Relaxed point defects in Ga2Zn2S5 (P1)

Each is one defect in a periodic cell, named by the atoms that it adds and removes. Nearby atoms may have rearranged, and its site needn't be the most stable one. Unless it was free, the lattice is the bulk crystal's, which may come from another functional.

One S vacancy (Ga18S44Zn18, charge +2), relaxed in r2SCAN:
80
Lattice="-8.6759 -4.8605 -0.0002 2.1084 -9.7198 -0.0001 -0.9681 -2.4815 17.8418" pbc="T T T"
S -3.581 -11.615 0.568
S -7.633 -6.709 0.631
S -1.182 -6.645 0.622
Ga -1.663 -10.664 0.957
Ga 1.061 -6.425 1.098
Ga -5.357 -6.252 1.139
S -6.673 -13.164 1.808
S -4.426 -8.168 1.795
Ga -2.337 -7.653 2.324
Ga -4.604 -12.653 2.376
Ga -8.055 -7.769 2.518
S -1.183 -9.634 2.881
S -5.393 -4.735 2.905
S -7.554 -9.83 2.966
S -4.474 -11.11 4.117
S -8.695 -6.29 4.089
S -2.237 -6.217 4.136
Zn -2.274 -10.694 4.627
Zn -0.044 -5.889 4.729
Zn -6.448 -5.764 4.663
S -5.401 -7.766 5.304
S 1.085 -7.834 5.323
S -3.195 -2.9 5.276
Ga -5.475 -12.038 5.91
Ga -3.274 -7.178 5.902
Ga -1.068 -2.356 5.91
S -4.349 -14.014 6.523
S -2.17 -9.17 6.494
S 0.039 -4.319 6.531
Ga -6.419 -8.668 7.135
Ga 0.041 -8.7 7.148
Ga -4.232 -3.812 7.108
S -5.491 -10.665 7.73
S 1.015 -10.69 7.717
S -3.291 -5.8 7.722
Zn -3.284 -10.21 8.373
Zn -7.576 -5.356 8.39
Zn -1.095 -5.359 8.409
S -2.123 -12.152 8.913
S -6.423 -7.298 8.942
S 0.056 -7.308 8.942
S -5.458 -13.494 10.044
S -3.266 -8.635 10.041
S -1.081 -3.774 10.057
Ga -3.3 -13.22 10.595
Ga -7.601 -8.366 10.614
Ga -1.118 -8.365 10.625
S -6.494 -10.229 11.178
S -0.004 -10.23 11.168
S -4.307 -5.368 11.158
Zn -6.549 -14.504 11.785
Zn -4.362 -9.636 11.782
Zn -2.178 -4.79 11.788
S -3.277 -11.681 12.412
S -7.585 -6.831 12.428
S -1.089 -6.821 12.439
Zn -7.533 -11.082 13.019
Zn -1.05 -11.089 12.999
Zn -5.35 -6.229 12.989
S -6.495 -13.084 13.664
S -4.306 -8.217 13.664
S -2.142 -3.375 13.671
Ga -4.349 -12.561 14.299
Ga -8.66 -7.743 14.299
Ga -2.164 -7.702 14.323
S -1.113 -9.673 14.848
S -5.449 -4.828 14.847
S -7.603 -9.693 14.882
Zn -7.566 -14.087 15.544
Zn -3.246 -4.379 15.538
Zn -5.381 -9.214 15.553
S -6.649 -16.128 16.073
S -4.387 -11.216 16.075
S -2.204 -6.343 16.094
Zn -8.695 -10.809 16.737
Zn -2.224 -10.666 16.706
Zn -6.584 -5.94 16.658
S -7.487 -12.653 17.303
S -1.088 -12.636 17.32
S -5.285 -7.708 17.267

One S vacancy (Ga18S44Zn18, charge -2), relaxed in r2SCAN:
80
Lattice="-8.6759 -4.8605 -0.0002 2.1084 -9.7198 -0.0001 -0.9681 -2.4815 17.8418" pbc="T T T"
S -3.349 -11.598 0.564
S -7.639 -6.729 0.592
S -1.168 -6.726 0.58
Ga -1.136 -11.194 1.131
Ga -5.423 -6.376 1.162
Ga 1.021 -6.35 1.21
S -6.622 -13.084 1.844
S -2.239 -3.349 1.812
S -4.439 -8.239 1.884
Ga -4.496 -12.63 2.246
Ga -2.314 -7.775 2.25
Ga -0.121 -2.907 2.264
S -7.616 -9.631 2.936
S -1.121 -9.643 2.889
S -5.419 -4.783 2.89
S -4.428 -11.125 4.082
S -2.239 -6.269 4.094
S -0.049 -1.395 4.093
Zn -2.229 -10.678 4.583
Zn -6.523 -5.807 4.593
Zn -0.052 -5.805 4.621
S -5.413 -7.754 5.325
S 1.076 -7.753 5.307
S -3.207 -2.897 5.298
Ga -5.459 -12.017 5.863
Ga -3.273 -7.159 5.87
Ga -1.078 -2.29 5.872
S -4.359 -14.002 6.494
S -2.166 -9.148 6.485
S 0.018 -4.28 6.518
Ga 0.041 -8.643 7.127
Ga -4.255 -3.784 7.117
Ga -6.445 -8.637 7.154
S -5.481 -10.641 7.697
S 1.009 -10.631 7.704
S -3.283 -5.773 7.7
Zn -3.272 -10.204 8.372
Zn -7.586 -5.286 8.425
Zn -1.092 -5.295 8.416
S -2.114 -12.134 8.911
S 0.015 -7.272 8.932
S -6.46 -7.239 8.931
S -3.292 -8.623 10.016
S -5.432 -13.447 10.052
S -1.091 -3.73 10.07
Ga -1.164 -8.344 10.648
Ga -3.304 -13.116 10.686
Ga -7.616 -8.239 10.705
S -6.5 -10.104 11.143
S 0.081 -10.105 11.212
S -4.343 -5.33 11.164
Zn -4.329 -9.711 11.789
Zn -2.219 -4.766 11.799
Zn -6.788 -13.598 11.997
S -3.282 -11.678 12.439
S -1.121 -6.776 12.398
S -7.633 -6.714 12.46
Zn -7.313 -11.443 12.904
Zn -1.088 -11.073 12.953
Zn -5.385 -6.227 13.023
S -4.279 -8.227 13.644
S -2.108 -3.358 13.661
Ga -8.58 -7.815 14.264
Ga -2.115 -7.733 14.288
S -7.563 -9.853 14.738
S -0.947 -9.646 14.833
Ga -5.215 -13.03 14.905
S -5.441 -4.879 14.888
Zn -5.395 -9.296 15.518
Zn -3.25 -4.381 15.517
Zn -7.333 -14.14 15.613
S -4.291 -11.208 15.952
S -2.17 -6.359 16.037
S -6.539 -16.268 16.108
Zn -8.665 -10.794 16.704
Zn -2.156 -10.784 16.666
Zn -6.448 -6.015 16.718
S -0.993 -12.66 17.277
S -5.277 -7.875 17.296
S -7.525 -12.666 17.373

One S vacancy (Ga18S44Zn18, charge -1, atomic moments summing to 0.6 μB), relaxed in r2SCAN:
80
Lattice="-8.6759 -4.8605 -0.0002 2.1084 -9.7198 -0.0001 -0.9681 -2.4815 17.8418" pbc="T T T"
S -3.351 -11.58 0.587
S -1.218 -6.751 0.567
S -7.662 -6.713 0.594
Ga -1.138 -11.193 1.166
Ga -5.442 -6.353 1.168
Ga 0.993 -6.355 1.184
S -6.627 -13.082 1.795
S -4.448 -8.238 1.819
S -2.239 -3.356 1.798
Ga -4.509 -12.626 2.261
Ga -2.335 -7.78 2.273
Ga -0.131 -2.899 2.276
S -7.627 -9.646 2.898
S -1.123 -9.638 2.907
S -5.429 -4.778 2.9
S -4.434 -11.134 4.1
S -2.251 -6.264 4.089
S -0.059 -1.405 4.11
Zn -2.23 -10.693 4.589
Zn -6.534 -5.807 4.607
Zn -0.052 -5.817 4.602
S -5.411 -7.755 5.313
S 1.087 -7.752 5.31
S -3.203 -2.911 5.297
Ga -5.452 -12.026 5.89
Ga -3.27 -7.17 5.868
Ga -1.077 -2.302 5.897
S -4.364 -14.016 6.539
S -2.159 -9.156 6.488
S 0.029 -4.293 6.511
Ga 0.051 -8.653 7.122
Ga -6.437 -8.638 7.143
Ga -4.246 -3.806 7.11
S -5.468 -10.634 7.717
S 1.015 -10.634 7.733
S -3.277 -5.793 7.702
Zn -3.259 -10.199 8.364
Zn -1.084 -5.321 8.395
Zn -7.599 -5.291 8.507
S -2.091 -12.138 8.902
S -6.441 -7.26 8.948
S 0.058 -7.278 8.929
S -3.188 -8.656 10.051
S -1.069 -3.75 10.057
S -5.432 -13.428 10.158
Ga -3.268 -13.16 10.619
Ga -1.049 -8.354 10.671
Ga -7.596 -8.292 10.686
S -6.48 -10.168 11.17
S -4.318 -5.349 11.165
S 0.306 -9.975 11.409
Zn -4.323 -9.666 11.781
Zn -2.202 -4.746 11.786
Zn -6.487 -13.554 12.333
S -3.177 -11.649 12.379
S -7.596 -6.753 12.424
S -1.149 -6.772 12.424
Zn -7.481 -11.277 12.963
Zn -0.97 -11.063 12.957
Zn -5.375 -6.253 13.01
S -4.31 -8.249 13.655
S -2.105 -3.355 13.67
Ga -4.659 -12.821 14.029
Ga -8.589 -7.772 14.225
Ga -2.178 -7.711 14.305
S -7.627 -9.78 14.79
S -1.203 -9.724 14.867
S -5.372 -4.877 14.854
Zn -5.426 -9.321 15.528
Zn -3.208 -4.373 15.552
Zn -7.833 -14.345 15.863
S -4.511 -11.377 15.851
S -6.5 -16.132 16.006
S -2.205 -6.377 16.076
Zn -2.422 -10.879 16.714
Zn -8.713 -10.775 16.727
Zn -6.43 -5.922 16.72
S -7.531 -12.672 17.297
S -1.051 -12.622 17.283
S -5.329 -7.856 17.267

One Zn vacancy (Ga18S45Zn17, charge -2), loosely relaxed in r2SCAN:
80
Lattice="-8.6759 -4.8605 -0.0002 2.1084 -9.7198 -0.0001 -0.9681 -2.4815 17.8418" pbc="T T T"
S -3.368 -11.547 0.596
S -7.662 -6.689 0.599
S -1.173 -6.685 0.592
Ga -1.14 -11.169 1.133
Ga -5.442 -6.321 1.161
Ga 1.042 -6.321 1.157
S -6.619 -13.05 1.837
S -4.427 -8.19 1.83
S -2.245 -3.319 1.829
Ga -4.497 -12.612 2.267
Ga -2.3 -7.755 2.254
Ga -0.122 -2.894 2.27
S -7.609 -9.625 2.913
S -1.125 -9.629 2.905
S -5.419 -4.765 2.913
S -4.437 -11.124 4.113
S -2.248 -6.268 4.108
S -0.06 -1.4 4.108
Zn -2.231 -10.677 4.592
Zn -6.532 -5.818 4.592
Zn -0.045 -5.822 4.592
S -5.406 -7.76 5.318
S 1.076 -7.766 5.323
S -3.225 -2.903 5.324
Ga -5.463 -12.033 5.886
Ga -3.266 -7.171 5.889
Ga -1.085 -2.304 5.882
S -4.364 -14.025 6.506
S -2.17 -9.165 6.514
S 0.015 -4.301 6.505
Ga -6.448 -8.669 7.127
Ga -4.263 -3.799 7.147
Ga 0.044 -8.659 7.152
S -5.475 -10.652 7.717
S 1.013 -10.656 7.72
S -3.29 -5.791 7.721
Zn -3.27 -10.196 8.424
Zn -7.573 -5.339 8.413
Zn -1.086 -5.342 8.408
S -2.149 -12.159 8.948
S -6.443 -7.306 8.939
S 0.032 -7.288 8.941
S -5.452 -13.509 10.072
S -3.263 -8.634 10.078
S -1.08 -3.797 10.082
Ga -3.318 -13.18 10.713
Ga -7.608 -8.353 10.664
Ga -1.078 -8.44 10.677
S -0.048 -10.265 11.208
S -6.478 -10.209 11.201
S -4.304 -5.357 11.173
Zn -6.663 -14.502 11.783
Zn -4.301 -9.716 11.843
Zn -2.19 -4.739 11.902
S -3.211 -11.69 12.446
S -7.575 -6.815 12.431
S -1.105 -6.814 12.432
Zn -7.559 -11.107 13.02
Zn -5.341 -6.222 13.023
S -6.502 -13.087 13.672
S -4.296 -8.214 13.672
S -2.147 -3.274 13.654
Ga -4.33 -12.548 14.254
Ga -8.722 -7.74 14.309
Ga -2.106 -7.786 14.361
S -1.13 -9.745 14.776
S -7.605 -9.685 14.859
S -5.411 -4.81 14.859
Zn -7.691 -14.109 15.537
Zn -5.385 -9.23 15.545
Zn -3.134 -4.32 15.479
S -6.573 -16.068 16.051
S -4.386 -11.223 16.056
S -2.21 -6.348 16.066
Zn -2.174 -10.712 16.649
Zn -8.719 -10.773 16.738
Zn -6.523 -5.896 16.723
S -7.515 -12.643 17.289
S -1.033 -12.624 17.277
S -5.329 -7.773 17.295

One Ga vacancy (Ga17S45Zn18, charge -3), loosely relaxed in r2SCAN:
80
Lattice="-8.6759 -4.8605 -0.0002 2.1084 -9.7198 -0.0001 -0.9681 -2.4815 17.8418" pbc="T T T"
S -3.366 -11.54 0.637
S -7.648 -6.678 0.627
S -1.179 -6.684 0.647
Ga -1.138 -11.169 1.201
Ga -5.438 -6.299 1.234
Ga 1.038 -6.313 1.22
S -2.189 -3.341 1.692
S -6.593 -13.06 1.752
S -4.41 -8.2 1.753
Ga -0.125 -2.856 2.348
Ga -4.504 -12.589 2.365
Ga -2.319 -7.756 2.366
S -1.144 -9.65 2.923
S -7.622 -9.624 2.928
S -5.421 -4.754 2.93
S -4.425 -11.116 4.141
S -8.685 -6.253 4.117
S -2.246 -6.285 4.137
Zn -2.138 -10.848 4.659
Zn -0.055 -5.805 4.661
Zn -6.503 -5.742 4.739
S -5.379 -7.756 5.291
S 1.06 -7.754 5.324
S -3.228 -2.968 5.39
Ga -1.215 -2.315 5.814
Ga -5.434 -12.141 5.914
Ga -3.258 -7.14 6.015
S -4.312 -13.988 6.521
S -2.173 -9.199 6.504
S 0.027 -4.279 6.508
Ga -6.431 -8.682 7.063
Ga 0.016 -8.722 7.1
S -5.484 -10.65 7.7
S 1.01 -10.668 7.703
S -3.306 -5.819 7.735
Zn -7.575 -5.269 8.229
Zn -1.199 -5.401 8.282
Zn -3.248 -10.304 8.384
S -6.455 -7.282 8.898
S 0.073 -7.317 8.925
S -2.101 -12.137 8.961
S -3.287 -8.623 10.048
S -1.065 -3.816 10.026
S -5.448 -13.532 10.064
Ga -3.258 -13.163 10.458
Ga -7.599 -8.36 10.533
Ga -1.128 -8.377 10.54
S -6.481 -10.204 11.2
S -0.013 -10.214 11.217
S -4.322 -5.332 11.206
Zn -2.18 -4.779 11.746
Zn -6.548 -14.491 11.779
Zn -4.321 -9.654 11.78
S -7.579 -6.83 12.417
S -1.089 -6.827 12.411
S -3.313 -11.692 12.466
Zn -7.548 -11.078 13.006
Zn -1.104 -11.093 13.004
Zn -5.354 -6.202 13.01
S -6.505 -13.074 13.682
S -4.317 -8.215 13.674
S -2.125 -3.363 13.657
Ga -4.349 -12.55 14.337
Ga -8.647 -7.71 14.293
Ga -2.157 -7.707 14.293
S -7.623 -9.68 14.864
S -1.15 -9.684 14.862
S -5.445 -4.819 14.879
Zn -7.609 -14.08 15.567
Zn -5.401 -9.208 15.579
Zn -3.217 -4.355 15.561
S -6.586 -16.074 16.049
S -2.201 -6.351 16.048
S -4.411 -11.206 16.101
Zn -8.723 -10.747 16.809
Zn -2.244 -10.734 16.811
Zn -6.539 -5.882 16.812
S -7.541 -12.631 17.294
S -1.046 -12.611 17.275
S -5.346 -7.755 17.3

One Ga vacancy (Ga17S45Zn18, charge -2, atomic moments summing to 0.7 μB), loosely relaxed in r2SCAN:
80
Lattice="-8.6759 -4.8605 -0.0002 2.1084 -9.7198 -0.0001 -0.9681 -2.4815 17.8418" pbc="T T T"
S -3.38 -11.542 0.649
S -7.699 -6.689 0.621
S -1.185 -6.67 0.617
Ga -1.191 -11.132 1.243
Ga -5.471 -6.302 1.219
Ga 1.033 -6.312 1.196
S -6.614 -13.055 1.776
S -4.44 -8.195 1.756
S -2.274 -3.275 2.048
Ga -2.347 -7.72 2.321
Ga -4.521 -12.597 2.363
Ga -0.071 -2.851 2.382
S -7.619 -9.636 2.932
S -1.16 -9.59 2.93
S -5.432 -4.76 2.923
S -2.239 -6.299 4.124
S -8.618 -6.222 4.125
S -4.42 -11.135 4.155
Zn -2.166 -10.767 4.658
Zn -0.052 -5.828 4.656
Zn -6.44 -5.737 4.771
S -3.093 -2.984 5.046
S -5.361 -7.773 5.289
S 1.063 -7.771 5.32
Ga -1.1 -2.313 5.812
Ga -5.438 -12.147 5.932
Ga -3.247 -7.153 5.993
S -4.294 -13.982 6.54
S -2.172 -9.219 6.517
S 0.044 -4.284 6.496
Ga -6.413 -8.681 7.074
Ga 0.022 -8.729 7.099
S -3.287 -5.681 7.6
S -5.486 -10.654 7.709
S 0.987 -10.706 7.691
Zn -7.566 -5.298 8.233
Zn -1.191 -5.409 8.298
Zn -3.266 -10.304 8.43
S -2.099 -12.14 8.933
S -6.446 -7.289 8.9
S 0.051 -7.33 8.918
S -5.462 -13.541 10.039
S -3.296 -8.6 10.043
S -1.068 -3.825 10.025
Ga -3.265 -13.181 10.438
Ga -7.6 -8.365 10.545
Ga -1.139 -8.373 10.569
S -6.489 -10.214 11.196
S -0.015 -10.215 11.204
S -4.321 -5.339 11.187
Zn -6.55 -14.488 11.776
Zn -4.335 -9.648 11.778
Zn -2.189 -4.774 11.76
S -3.311 -11.692 12.435
S -7.583 -6.828 12.416
S -1.099 -6.824 12.432
Zn -7.552 -11.077 13.014
Zn -1.105 -11.092 12.996
Zn -5.354 -6.202 13
S -6.507 -13.076 13.677
S -4.32 -8.217 13.679
S -2.135 -3.36 13.671
Ga -4.348 -12.55 14.314
Ga -8.648 -7.714 14.296
Ga -2.166 -7.717 14.317
S -7.621 -9.683 14.879
S -1.147 -9.696 14.869
S -5.452 -4.822 14.874
Zn -7.6 -14.085 15.558
Zn -5.392 -9.213 15.585
Zn -3.232 -4.365 15.556
S -6.593 -16.084 16.062
S -4.401 -11.218 16.093
S -2.213 -6.354 16.078
Zn -8.721 -10.765 16.794
Zn -2.234 -10.767 16.811
Zn -6.546 -5.878 16.802
S -1.048 -12.666 17.326
S -7.527 -12.635 17.293
S -5.359 -7.753 17.314

One interstitial S atom (Ga18S46Zn18, charge -2), loosely relaxed in r2SCAN:
82
Lattice="-8.6759 -4.8605 -0.0002 2.1084 -9.7198 -0.0001 -0.9681 -2.4815 17.8418" pbc="T T T"
S -3.377 -11.594 0.554
S -7.643 -6.689 0.592
S -1.206 -6.706 0.613
Ga -1.162 -11.187 1.151
Ga -5.422 -6.365 1.194
Ga 1.013 -6.342 1.18
S -6.699 -13.162 1.581
S -2.204 -3.352 1.652
S -4.402 -8.245 1.776
Ga -4.617 -12.709 2.174
Ga -2.309 -7.779 2.346
Ga -0.131 -2.881 2.281
S -1.114 -9.677 2.913
S -7.59 -9.608 2.866
S -5.451 -4.792 2.872
S -4.553 -11.165 3.796
S -8.684 -6.227 4.047
S -2.206 -6.146 3.985
Zn -2.271 -11.027 4.337
Zn -6.485 -5.875 4.63
Zn 0.004 -5.782 4.608
S -2.99 -3.169 5.061
S -7.406 -12.475 5.3
S -5.282 -7.749 5.371
Ga -1.104 -2.25 5.804
Ga -5.21 -11.895 5.914
Ga -3.161 -6.894 5.899
S -3.06 -11.163 6.503
S -6.51 -4.4 6.496
S 0.053 -4.2 6.501
S -1.948 -8.572 6.621
Ga -4.301 -3.522 7.037
Ga 0.177 -8.391 7.098
Ga -6.402 -8.634 7.155
S 0.925 -10.55 7.641
S -3.32 -5.533 7.718
S -5.815 -10.64 7.926
Zn -7.655 -5.351 8.309
Zn -1.098 -5.281 8.335
Zn -3.512 -10.422 8.612
S -6.457 -7.24 8.977
S 0.132 -7.168 9.082
S -2.114 -12.24 9.247
S -5.47 -13.568 10.097
S -3.304 -8.664 10.072
S -1.069 -3.756 10.09
Ga -1.13 -8.365 10.539
Ga -7.588 -8.367 10.605
Ga -3.318 -13.368 10.699
S -0.044 -10.228 11.202
S -6.484 -10.213 11.26
S -4.305 -5.495 11.278
Zn -6.591 -14.536 11.812
Zn -4.337 -9.667 11.841
Zn -2.172 -4.813 11.786
S -1.116 -6.861 12.437
S -3.323 -11.749 12.495
S -7.601 -6.852 12.457
Zn -7.574 -11.13 13.029
Zn -1.1 -11.116 13.012
Zn -5.381 -6.316 13.085
S -6.527 -13.123 13.697
S -4.315 -8.29 13.735
S -2.142 -3.39 13.665
Ga -8.668 -7.754 14.326
Ga -2.158 -7.742 14.335
Ga -4.379 -12.614 14.367
S -7.645 -9.725 14.866
S -1.154 -9.724 14.869
S -5.456 -4.873 14.875
Zn -7.622 -14.121 15.596
Zn -5.433 -9.296 15.607
Zn -3.244 -4.392 15.557
S -6.59 -16.113 16.065
S -4.425 -11.277 16.126
S -2.217 -6.374 16.071
Zn -8.73 -10.777 16.798
Zn -2.251 -10.778 16.802
Zn -6.521 -5.96 16.777
S -7.537 -12.644 17.29
S -1.045 -12.645 17.256
S -5.318 -7.815 17.291

One interstitial S atom (Ga18S46Zn18, charge -1, atomic moments summing to 0.7 μB), loosely relaxed in r2SCAN:
82
Lattice="-8.6759 -4.8605 -0.0002 2.1084 -9.7198 -0.0001 -0.9681 -2.4815 17.8418" pbc="T T T"
S -3.381 -11.56 0.6
S -7.628 -6.652 0.576
S -1.216 -6.7 0.628
Ga -1.141 -11.18 1.125
Ga -5.418 -6.331 1.19
Ga 0.999 -6.313 1.19
S -2.143 -3.346 1.614
S -6.687 -13.097 1.703
S -4.45 -8.229 1.814
Ga -4.596 -12.643 2.238
Ga -2.335 -7.812 2.308
Ga -0.073 -2.835 2.272
S -1.129 -9.685 2.891
S -7.589 -9.594 2.894
S -5.409 -4.728 2.869
S -4.491 -11.143 3.995
S -8.639 -6.161 4.017
S -2.207 -6.215 3.993
Zn -2.209 -11.126 4.288
Zn -6.472 -5.773 4.601
Zn -0.018 -5.78 4.599
S -2.823 -3.239 4.628
S -5.354 -7.675 5.314
S 1.117 -7.704 5.296
Ga -1.112 -2.258 5.697
Ga -5.419 -12.003 5.86
Ga -3.254 -6.901 5.856
S -1.987 -11.472 6.537
S 0.062 -4.236 6.481
S -4.44 -14.036 6.554
S -2.165 -8.7 6.577
Ga -6.399 -8.632 7.097
Ga 0.021 -8.542 7.1
Ga -4.461 -3.708 7.43
S 0.936 -10.616 7.607
S -5.452 -10.619 7.695
S -3.307 -5.601 7.733
Zn -3.182 -10.245 8.284
Zn -1.067 -5.264 8.344
Zn -7.706 -5.363 8.364
S -6.468 -7.271 8.943
S 0.093 -7.215 8.991
S -2.251 -12.226 9.38
S -3.266 -8.677 10.042
S -5.553 -13.573 10.126
S -1.094 -3.755 10.086
Ga -7.608 -8.361 10.613
Ga -1.128 -8.327 10.593
Ga -3.449 -13.333 10.844
S -6.501 -10.224 11.198
S -0.073 -10.221 11.216
S -4.374 -5.466 11.292
Zn -4.35 -9.662 11.787
Zn -2.235 -4.792 11.784
Zn -6.628 -14.55 11.862
S -1.126 -6.82 12.442
S -7.618 -6.855 12.467
S -3.378 -11.719 12.578
Zn -7.57 -11.094 13.02
Zn -1.126 -11.111 13.032
Zn -5.399 -6.313 13.118
S -6.56 -13.1 13.717
S -4.324 -8.294 13.712
S -2.164 -3.382 13.669
Ga -8.691 -7.749 14.343
Ga -2.177 -7.733 14.337
Ga -4.427 -12.601 14.441
S -7.645 -9.709 14.874
S -1.171 -9.712 14.882
S -5.481 -4.86 14.91
Zn -7.639 -14.118 15.607
Zn -5.433 -9.252 15.613
Zn -3.252 -4.387 15.554
S -6.623 -16.111 16.087
S -2.214 -6.362 16.072
S -4.468 -11.245 16.184
Zn -8.723 -10.769 16.797
Zn -2.278 -10.764 16.8
Zn -6.569 -5.934 16.804
S -1.041 -12.623 17.246
S -7.543 -12.644 17.305
S -5.321 -7.768 17.302

One interstitial Zn atom (Ga18S45Zn19, charge +2), loosely relaxed in r2SCAN:
82
Lattice="-8.6759 -4.8605 -0.0002 2.1084 -9.7198 -0.0001 -0.9681 -2.4815 17.8418" pbc="T T T"
Zn -4.454 -9.654 0.082
S -3.321 -11.621 0.618
S -7.679 -6.698 0.611
S -1.177 -6.657 0.615
Ga -5.504 -6.251 1.14
Ga -1.026 -11.161 1.19
Ga 1.018 -6.355 1.27
S -6.605 -13.111 1.711
S -4.419 -8.17 1.828
S -2.234 -3.374 1.77
Ga -2.225 -7.749 2.326
Ga -0.135 -2.916 2.312
Ga -4.549 -12.663 2.371
S -7.594 -9.641 2.931
S -1.115 -9.646 2.921
S -5.411 -4.789 2.917
S -4.452 -11.134 4.102
S -2.265 -6.265 4.096
S -0.064 -1.411 4.093
Zn -2.231 -10.731 4.614
Zn -6.535 -5.86 4.618
Zn -0.047 -5.843 4.63
S -5.403 -7.801 5.282
S 1.072 -7.798 5.278
S -3.217 -2.947 5.283
Ga -5.487 -12.057 5.889
Ga -3.283 -7.199 5.885
Ga -1.093 -2.331 5.871
S -4.363 -14.04 6.487
S -2.172 -9.187 6.482
S 0.019 -4.316 6.493
Ga -6.441 -8.694 7.1
Ga 0.044 -8.697 7.099
Ga -4.253 -3.833 7.103
S -5.488 -10.678 7.711
S 0.997 -10.681 7.706
S -3.298 -5.82 7.71
Zn -3.287 -10.217 8.357
Zn -7.587 -5.36 8.354
Zn -1.098 -5.361 8.356
S -2.141 -12.169 8.917
S -6.439 -7.313 8.913
S 0.043 -7.317 8.915
S -5.463 -13.501 10.028
S -3.273 -8.645 10.032
S -1.084 -3.782 10.024
Ga -3.307 -13.243 10.58
Ga -7.608 -8.377 10.58
Ga -1.119 -8.383 10.587
S -6.486 -10.236 11.148
S -0.005 -10.244 11.159
S -4.299 -5.379 11.157
Zn -6.547 -14.524 11.749
Zn -4.36 -9.648 11.765
Zn -2.165 -4.791 11.759
S -3.277 -11.696 12.42
S -7.575 -6.836 12.409
S -1.092 -6.835 12.406
Zn -7.552 -11.081 12.964
Zn -1.039 -11.106 12.991
Zn -5.344 -6.254 12.974
S -6.501 -13.085 13.645
S -4.304 -8.245 13.66
S -2.127 -3.388 13.654
Ga -4.344 -12.635 14.248
Ga -8.655 -7.725 14.277
Ga -2.149 -7.714 14.29
S -7.617 -9.7 14.836
S -1.121 -9.694 14.845
S -5.422 -4.853 14.844
Zn -7.561 -14.144 15.474
Zn -5.436 -9.174 15.524
Zn -3.196 -4.379 15.546
S -4.338 -11.195 16.017
S -6.587 -16.115 16.064
S -2.21 -6.383 16.069
Zn -8.746 -10.684 16.722
Zn -6.524 -5.952 16.681
Zn -2.122 -10.72 16.781
S -7.589 -12.653 17.254
S -1.008 -12.627 17.269
S -5.296 -7.781 17.295

One interstitial Ga atom (Ga19S45Zn18, charge +3), loosely relaxed in r2SCAN:
82
Lattice="-8.6759 -4.8605 -0.0002 2.1084 -9.7198 -0.0001 -0.9681 -2.4815 17.8418" pbc="T T T"
Zn -2.276 -4.77 0.077
S -3.398 -11.506 0.577
S -1.126 -6.73 0.592
S -7.674 -6.603 0.597
Ga -1.237 -11.109 1.15
Ga 1.166 -6.25 1.176
Ga -5.472 -6.31 1.257
S -6.616 -13.057 1.708
S -4.415 -8.21 1.654
S -2.225 -3.279 1.8
Ga -4.528 -12.599 2.299
Ga -0.027 -2.847 2.32
Ga -2.373 -7.769 2.357
S -7.595 -9.604 2.9
S -1.099 -9.614 2.873
S -5.398 -4.733 2.901
S -4.446 -11.092 4.062
S -2.264 -6.233 4.064
S -0.077 -1.355 4.069
Zn -2.239 -10.678 4.594
Zn -6.531 -5.804 4.602
Zn -0.046 -5.828 4.594
S -5.41 -7.758 5.238
S 1.086 -7.767 5.235
S -3.212 -2.902 5.236
Ga -5.472 -12.014 5.848
Ga -3.295 -7.157 5.858
Ga -1.096 -2.303 5.855
S -2.168 -9.137 6.447
S -4.36 -14 6.455
S 0.019 -4.285 6.453
Ga -4.249 -3.802 7.048
Ga -6.435 -8.67 7.054
Ga 0.055 -8.662 7.052
S -5.483 -10.647 7.681
S 1.002 -10.645 7.678
S -3.299 -5.78 7.679
Zn -3.277 -10.196 8.298
Zn -7.579 -5.336 8.306
Zn -1.093 -5.335 8.307
S -2.122 -12.143 8.869
S -6.431 -7.286 8.873
S 0.063 -7.283 8.876
S -5.465 -13.474 9.984
S -3.268 -8.61 9.979
S -1.087 -3.755 9.997
Ga -3.31 -13.206 10.51
Ga -7.603 -8.351 10.527
Ga -1.111 -8.367 10.513
S -6.496 -10.208 11.125
S -0.007 -10.221 11.13
S -4.305 -5.346 11.111
Zn -6.552 -14.474 11.711
Zn -4.358 -9.63 11.687
Zn -2.171 -4.794 11.693
S -3.278 -11.662 12.361
S -7.587 -6.802 12.377
S -1.08 -6.807 12.374
Zn -1.082 -11.046 12.94
Zn -5.355 -6.224 12.904
Zn -7.525 -11.068 12.952
S -6.489 -13.07 13.615
S -4.319 -8.208 13.615
S -2.131 -3.355 13.643
Ga -4.355 -12.51 14.223
Ga -2.165 -7.738 14.17
Ga -8.603 -7.674 14.272
S -7.602 -9.66 14.817
S -1.122 -9.652 14.817
S -5.392 -4.802 14.803
Zn -7.56 -14.047 15.503
Zn -5.368 -9.254 15.464
Ga -3.242 -4.282 15.464
S -6.592 -16.059 16.04
S -4.393 -11.231 16.043
S -2.162 -6.267 15.976
Zn -2.235 -10.731 16.645
Zn -6.574 -5.795 16.726
Zn -8.565 -10.65 16.773
S -7.512 -12.586 17.23
S -1.016 -12.638 17.221
S -5.399 -7.746 17.223
